Relaxed point defects in La3Pd2 (R-3)

Each is one defect in a periodic cell, named by the atoms that it adds and removes. Nearby atoms may have rearranged, and its site needn't be the most stable one. Unless it was free, the lattice is the bulk crystal's, which may come from another functional.

One interstitial H atom (HLa9Pd6), relaxed in r2SCAN with the lattice free:
16
Lattice="4.6207 2.6677 -11.4681 -4.6207 2.6677 -11.4681 0 0.0001 17.2021" pbc="T T T"
Pd 0.881 2.486 -10.323
La -2.346 2.457 -9.911
La 0.992 3.312 -7.327
Pd -1.703 2.069 -6.924
La 4.617 2.668 -6.393
Pd 2.022 2.192 -4.588
La -1.327 3.469 -4.177
La 4.617 2.669 -2.845
La 1.251 1.876 -1.593
Pd -1.984 3.106 -1.189
La 4.617 2.669 0.749
Pd 1.706 3.328 1.146
La -0.96 2.08 1.557
H 4.617 2.669 3.168
La 2.365 2.818 4.141
Pd -0.946 2.831 4.545
